Relaxed point defects in Mg4Sb2O9 (P-3c1)

Each is one defect in a periodic cell, named by the atoms that it adds and removes. Nearby atoms may have rearranged, and its site needn't be the most stable one. Unless it was free, the lattice is the bulk crystal's, which may come from another functional.

Sb in place of one O atom (Mg32O71Sb17, charge +4, atomic moments summing to 0.8 μB), loosely relaxed in r2SCAN:
120
Lattice="10.3376 0 0 5.1688 8.9527 0 0 0 13.963" pbc="T T T"
Mg 7.597 1.548 0.309
Mg 5.082 3.012 0.343
Mg 12.964 7.411 0.297
Mg 7.799 7.452 0.297
Mg 10.41 3.108 0.394
O 0.914 1.415 1.067
O 5.927 7.396 1.141
O 3.422 0.14 1.203
O 8.58 0.121 1.196
O 3.287 2.898 1.201
O 6.048 4.596 1.173
O 11.215 4.684 1.21
O 3.609 5.908 1.206
O 8.775 5.903 1.16
O 11.111 7.435 1.17
O 8.58 2.91 1.268
O 6.052 1.544 1.362
Sb 5.171 8.945 2.026
Sb 2.604 4.494 2.066
Sb 7.774 4.505 2.053
Sb 10.306 8.945 2.082
Mg 2.589 1.503 2.644
Mg 5.182 5.971 2.634
Mg 10.36 5.982 2.642
Mg 7.753 1.503 2.897
O 1.491 0.006 3.467
O 4.399 1.256 3.542
O 9.633 1.293 3.495
O 7.01 3.233 3.519
O 12.183 3.204 3.494
O 4.077 4.475 3.504
O 9.24 4.506 3.5
O 7.023 5.788 3.482
O 12.198 5.765 3.511
O 4.443 7.679 3.478
O 9.593 7.654 3.511
O 11.808 8.933 3.527
Mg 5.158 2.984 4.371
Mg 10.355 3.01 4.374
Mg 12.935 7.447 4.376
Mg 7.758 7.471 4.376
Sb 0.027 0.003 4.964
Sb 2.595 4.478 4.992
Sb 7.75 4.507 4.977
Sb 10.331 8.939 5
O 13.765 8.81 5.748
O 5.931 1.598 5.758
O 11.12 1.581 5.782
O 3.579 3.028 5.807
O 8.764 3.045 5.753
O 11.184 4.341 5.803
O 6.005 4.37 5.792
O 8.513 6.064 5.817
O 13.696 6.06 5.802
O 6.164 7.508 5.795
O 11.322 7.488 5.802
O 8.597 8.819 5.843
Mg 7.774 1.502 6.497
Mg 2.583 1.504 6.718
Mg 5.17 5.976 6.72
Mg 10.348 5.95 6.704
Mg 5.167 3.004 7.174
Mg 10.366 2.979 7.185
Mg 12.94 7.441 7.185
Mg 7.73 7.467 7.19
O 6.834 0.11 8.045
O 9.376 1.424 8.08
O 6.995 2.957 8.083
O 1.793 0.134 8.225
O 4.24 1.474 8.234
O 1.835 2.895 8.2
O 4.382 4.607 8.192
O 9.524 4.554 8.22
O 11.954 5.942 8.19
O 6.757 5.983 8.218
O 9.519 7.278 8.197
O 4.397 7.394 8.232
Sb 7.744 4.512 8.931
Sb 10.295 8.86 8.888
Sb 0.023 0.025 8.98
Sb 2.625 4.484 8.976
Mg 7.704 1.477 9.102
Mg 2.591 1.521 9.574
Mg 10.384 5.944 9.558
Mg 5.181 5.974 9.586
O 8.607 0.058 10.357
O 3.765 0.061 10.451
O 11.011 1.292 10.475
O 8.517 3.02 10.495
O 3.322 3.174 10.496
O 6.351 4.447 10.498
O 11.5 4.545 10.468
O 3.396 5.708 10.484
O 8.553 5.689 10.479
O 5.894 7.702 10.508
O 11.093 7.737 10.457
O 6.225 1.38 10.667
Mg 10.476 3.096 11.214
Mg 12.957 7.328 11.283
Mg 7.819 7.436 11.28
Mg 5.134 3.015 11.363
Sb 7.984 1.429 11.726
Sb 2.613 4.456 11.967
Sb 7.774 4.565 11.978
Sb 10.277 8.915 11.959
Sb 5.402 8.837 12.11
O 9.514 4.217 12.747
O 9.403 7.405 12.721
O 14.509 7.424 12.727
O 7.198 8.782 12.741
O 4.456 1.574 12.774
O 6.844 2.99 12.782
O 11.889 2.996 12.751
O 4.362 4.305 12.797
O 6.981 6.102 12.759
O 12.184 6.061 12.759
O 12.098 8.902 12.79
Mg 2.616 1.503 13.765
Mg 5.175 5.938 13.773
Mg 10.391 5.968 13.763

Sb in place of one O atom (Mg32O71Sb17, charge +6, atomic moments summing to 0.7 μB), loosely relaxed in r2SCAN:
120
Lattice="10.3376 0 0 5.1688 8.9527 0 0 0 13.963" pbc="T T T"
Mg 12.883 7.468 0.145
Mg 5.193 3.023 0.153
Mg 10.307 2.993 0.176
Mg 7.765 7.435 0.177
O 3.355 3.088 1.015
O 3.421 0.112 1.141
O 0.925 1.397 1.14
O 8.428 0.138 1.226
O 6.072 1.476 1.228
O 8.522 2.868 1.228
O 5.984 4.615 1.219
O 11.165 4.569 1.225
O 8.737 5.94 1.219
O 3.639 6.092 1.229
O 11.122 7.299 1.22
O 6.033 7.413 1.323
Sb 12.961 4.63 1.873
Sb 10.34 8.887 1.911
Sb 15.362 8.93 1.851
Mg 2.641 1.658 1.964
Sb 7.75 4.474 1.993
Mg 7.668 1.538 2.54
Mg 5.223 5.947 2.609
Mg 10.288 5.936 2.565
O 6.612 0.027 3.459
O 9.875 1.174 3.523
O 4.266 1.422 3.479
O 1.817 2.976 3.51
O 7.042 3.163 3.505
O 3.975 4.437 3.49
O 9.21 4.503 3.511
O 6.99 5.703 3.531
O 12.134 5.702 3.455
O 4.489 7.674 3.482
O 9.567 7.767 3.518
Mg 5.251 3.036 4.33
Mg 10.244 3.047 4.327
Mg 12.89 7.413 4.272
Mg 7.852 7.214 4.428
Sb 2.553 1.41 4.54
Sb 7.742 4.408 5.005
Sb 12.883 4.574 4.953
Sb 10.492 8.888 4.991
Sb 15.315 8.834 5.06
O 3.418 0.027 5.734
O 3.355 2.82 5.682
O 13.736 6.085 5.73
O 11.339 7.374 5.74
O 6.225 7.533 5.665
O 13.572 8.816 5.742
O 0.936 1.429 5.762
O 5.899 1.582 5.755
O 8.786 2.95 5.768
O 5.959 4.277 5.791
O 11.172 4.283 5.751
O 8.492 6.009 5.843
Mg 7.737 1.5 6.819
Mg 5.17 5.891 6.795
Mg 10.315 5.927 6.807
Mg 2.583 1.472 7.251
Mg 10.293 3.03 7.347
Mg 12.894 7.426 7.306
Mg 5.248 2.956 7.358
Mg 7.725 7.357 7.391
O 6.9 0.122 8.141
O 9.406 1.378 8.076
O 4.262 4.547 8.098
O 11.915 5.885 8.138
O 4.435 7.369 8.076
O 9.583 7.41 8.112
O 4.22 1.475 8.25
O 7.044 2.868 8.176
O 9.48 4.627 8.182
O 6.716 5.856 8.171
O 1.769 0.041 8.251
O 1.751 2.883 8.255
Sb 7.751 4.456 9.033
Sb 12.897 4.471 9.022
Sb 5.157 8.908 9.015
Sb 10.353 8.935 9.028
Mg 7.751 1.479 9.624
Mg 5.16 5.931 9.61
Mg 10.326 5.955 9.62
Mg 2.575 1.477 9.824
O 13.656 5.761 10.445
O 14.002 8.927 10.446
O 5.92 1.252 10.476
O 11.039 1.262 10.482
O 3.326 3.202 10.487
O 8.493 3.181 10.475
O 6.272 4.455 10.467
O 11.441 4.488 10.481
O 8.48 5.75 10.47
O 5.868 7.638 10.469
O 11.077 7.645 10.464
O 8.863 8.918 10.492
Mg 5.183 2.975 11.325
Mg 10.321 2.993 11.337
Mg 7.732 7.431 11.336
Mg 12.911 7.442 11.327
Sb 12.926 4.486 11.942
Sb 10.347 8.926 11.943
Sb 15.469 8.937 11.931
Sb 7.748 4.472 11.955
O 4.428 1.579 12.734
O 11.904 3.031 12.728
O 4.343 4.37 12.741
O 6.889 8.773 12.733
O 9.565 1.554 12.79
O 6.757 3.031 12.774
O 9.489 4.332 12.779
O 12.166 6.042 12.798
O 6.995 6.051 12.78
O 9.354 7.501 12.787
O 14.516 7.518 12.821
O 12.081 8.813 12.78
Mg 2.573 1.465 13.324
Mg 7.731 1.511 13.634
Mg 5.181 5.955 13.647
Mg 10.315 5.949 13.655

Sb in place of one O atom (Mg32O71Sb17, charge -2, atomic moments summing to 0.8 μB), loosely relaxed in r2SCAN:
120
Lattice="10.3376 0 0 5.1688 8.9527 0 0 0 13.963" pbc="T T T"
Mg 7.769 7.446 0.238
Mg 5.086 3.094 0.274
Mg 12.873 7.391 0.256
Mg 10.508 3.227 0.442
O 5.966 7.324 1.108
O 3.394 0.13 1.211
O 3.38 2.975 1.23
O 5.983 4.626 1.236
O 3.587 5.945 1.198
O 8.744 5.945 1.223
O 11.006 7.405 1.217
O 1.164 1.707 1.276
O 8.518 2.95 1.283
O 11.241 4.78 1.255
O 8.1 0.037 1.371
O 5.907 1.608 1.386
Sb 10.201 0.143 1.655
Sb 7.732 4.519 2.05
Sb 5.098 0.006 2.098
Sb 2.637 4.524 2.078
Mg 5.187 6.106 2.599
Mg 2.537 1.496 2.664
Mg 7.727 1.515 2.71
Mg 10.334 6.004 2.65
O 1.52 0.023 3.526
O 9.553 1.358 3.511
O 6.995 3.229 3.55
O 12.197 3.254 3.529
O 4.092 4.533 3.534
O 9.235 4.52 3.535
O 7.01 5.785 3.513
O 12.192 5.804 3.534
O 9.574 7.667 3.546
O 14.73 7.667 3.513
O 6.58 0.035 3.567
O 4.359 1.283 3.579
Mg 5.157 3.001 4.385
Mg 10.33 2.99 4.377
Mg 7.722 7.504 4.381
Mg 12.944 7.509 4.371
Sb 0.009 0.011 4.828
Sb 5.162 0.012 5.028
Sb 7.754 4.501 4.991
Sb 12.926 4.506 4.999
O 5.937 1.604 5.816
O 11.088 1.59 5.765
O 3.576 3.041 5.801
O 8.738 3.059 5.812
O 6.003 4.362 5.808
O 11.17 4.365 5.799
O 8.525 6.076 5.803
O 13.69 6.069 5.821
O 6.157 7.522 5.766
O 11.333 7.505 5.815
O 8.598 8.818 5.84
O 13.78 8.841 5.775
Mg 2.557 1.486 6.69
Mg 7.788 1.492 6.716
Mg 5.193 6.003 6.695
Mg 10.349 5.973 6.733
Mg 5.193 2.985 7.215
Mg 10.353 2.976 7.183
Mg 7.749 7.449 7.194
Mg 12.97 7.472 7.198
O 1.781 0.11 8.101
O 6.936 0.125 8.137
O 9.356 1.469 8.13
O 1.845 2.901 8.135
O 4.473 7.34 8.111
O 4.203 1.448 8.157
O 7.004 2.869 8.174
O 4.371 4.597 8.152
O 9.542 4.593 8.159
O 6.804 5.893 8.153
O 11.969 5.937 8.151
O 9.582 7.357 8.153
Sb 0.022 0.005 8.91
Sb 10.363 8.939 8.947
Sb 7.787 4.447 8.981
Sb 2.618 4.474 8.955
Mg 2.615 1.475 9.516
Mg 5.208 5.926 9.532
Mg 10.359 5.959 9.545
Mg 7.799 1.439 9.58
O 0.813 1.228 10.307
O 14.048 8.794 10.279
O 3.353 3.188 10.433
O 8.544 3.172 10.447
O 11.495 4.514 10.414
O 3.361 5.749 10.425
O 8.543 5.705 10.442
O 6.043 7.557 10.379
O 11.078 7.652 10.415
O 8.856 8.918 10.41
O 5.92 1.25 10.461
O 6.309 4.433 10.46
Mg 10.528 2.985 11.157
Mg 7.853 7.35 11.322
Mg 12.924 7.458 11.32
Mg 5.183 2.965 11.357
Sb 2.65 4.52 11.928
Sb 5.332 8.602 11.892
Sb 10.261 8.906 11.889
Sb 7.787 4.418 11.964
O 4.189 7.191 12.64
O 12.013 3.078 12.731
O 7.007 6.007 12.733
O 12.138 6.048 12.743
O 9.355 7.43 12.719
O 7.113 8.709 12.699
O 4.427 1.546 12.772
O 6.679 3.052 12.813
O 4.373 4.328 12.755
O 9.531 4.451 12.785
O 11.934 8.673 12.778
Sb 9.312 1.51 12.951
Mg 2.569 1.498 13.741
Mg 10.335 6.03 13.733
Mg 5.22 5.918 13.75
Mg 7.097 1.268 13.938

Sb in place of one Mg atom (Mg31O72Sb17, charge +3), loosely relaxed in r2SCAN:
120
Lattice="10.3376 0 0 5.1688 8.9527 0 0 0 13.963" pbc="T T T"
Sb 10.339 2.983 0.149
Mg 5.175 2.989 0.249
Mg 7.747 7.462 0.248
Mg 12.924 7.453 0.248
O 0.913 1.521 1.133
O 8.618 2.926 1.133
O 11.148 4.504 1.133
O 3.406 0.139 1.205
O 8.586 0.155 1.178
O 6.173 1.457 1.205
O 3.326 2.881 1.178
O 6.021 4.608 1.193
O 3.566 5.911 1.194
O 8.765 5.917 1.178
O 5.923 7.385 1.194
O 11.098 7.355 1.205
Sb 5.17 -0.001 2.027
Sb 2.641 4.457 2.057
Sb 7.744 4.533 2.054
Sb 15.462 8.913 2.055
Mg 5.169 5.968 2.638
Mg 2.627 1.488 2.661
Mg 7.729 1.456 2.662
Mg 10.319 6.007 2.662
O 1.46 0.022 3.448
O 7.044 3.201 3.448
O 12.173 5.73 3.448
O 4.453 1.291 3.487
O 9.592 1.286 3.47
O 1.842 3.186 3.469
O 4.08 4.466 3.5
O 9.241 4.479 3.47
O 7.016 5.775 3.5
O 9.577 7.686 3.487
O 14.751 7.663 3.5
O 11.815 8.927 3.487
Mg 5.188 2.979 4.386
Mg 10.338 2.984 4.387
Mg 12.909 7.447 4.386
Mg 7.749 7.479 4.387
Sb 5.169 -0.001 4.98
Sb 10.329 0.006 4.994
Sb 2.584 4.465 4.991
Sb 7.764 4.48 4.994
O 5.942 1.584 5.779
O 11.104 1.589 5.779
O 3.573 3.016 5.787
O 8.747 3.018 5.779
O 6.005 4.343 5.775
O 11.164 4.345 5.778
O 8.524 6.062 5.788
O 13.681 6.057 5.775
O 6.159 7.505 5.776
O 11.324 7.491 5.779
O 8.58 8.829 5.779
O 13.747 8.826 5.788
Mg 2.587 1.489 6.739
Mg 7.75 1.492 6.739
Mg 5.169 5.968 6.73
Mg 10.339 5.971 6.739
Mg 5.171 2.977 7.225
Mg 10.338 2.984 7.223
Mg 7.758 7.465 7.226
Mg 12.915 7.462 7.226
O 1.751 0.132 8.174
O 6.925 0.13 8.176
O 4.178 1.456 8.175
O 9.354 1.463 8.198
O 1.809 2.893 8.198
O 6.993 2.894 8.174
O 4.342 4.6 8.182
O 9.512 4.596 8.198
O 6.767 5.936 8.182
O 11.932 5.926 8.173
O 4.397 7.368 8.182
O 9.572 7.366 8.176
Sb 5.169 0 8.977
Sb 2.588 4.481 8.976
Sb 7.748 4.477 8.976
Sb 5.172 8.947 8.976
Mg 2.598 1.48 9.573
Mg 7.738 1.486 9.573
Mg 5.169 5.968 9.575
Mg 10.341 5.985 9.573
O 3.688 -0.001 10.468
O 8.874 0.032 10.512
O 0.759 1.265 10.493
O 5.91 1.283 10.468
O 3.289 3.192 10.511
O 8.47 3.186 10.493
O 6.26 4.473 10.475
O 11.447 4.501 10.493
O 8.513 5.728 10.511
O 13.666 5.77 10.474
O 5.918 7.661 10.474
O 11.08 7.669 10.468
Mg 10.338 2.985 11.106
Mg 5.156 2.969 11.341
Mg 7.773 7.456 11.341
Mg 12.917 7.479 11.341
Sb 7.707 4.472 11.923
Sb 12.942 4.518 11.922
Sb 5.196 8.914 11.922
Sb 10.339 8.951 11.913
O 4.445 1.584 12.766
O 9.572 1.636 12.812
O 6.785 3.024 12.795
O 11.887 2.993 12.81
O 4.32 4.337 12.784
O 9.555 4.32 12.811
O 7.006 6.048 12.784
O 12.15 6.04 12.796
O 9.328 7.531 12.766
O 14.519 7.519 12.784
O 6.91 8.839 12.795
O 12.074 8.787 12.766
Mg 2.701 1.433 13.709
Mg 7.646 1.421 13.71
Mg 5.169 5.968 13.724
Mg 10.331 6.096 13.71
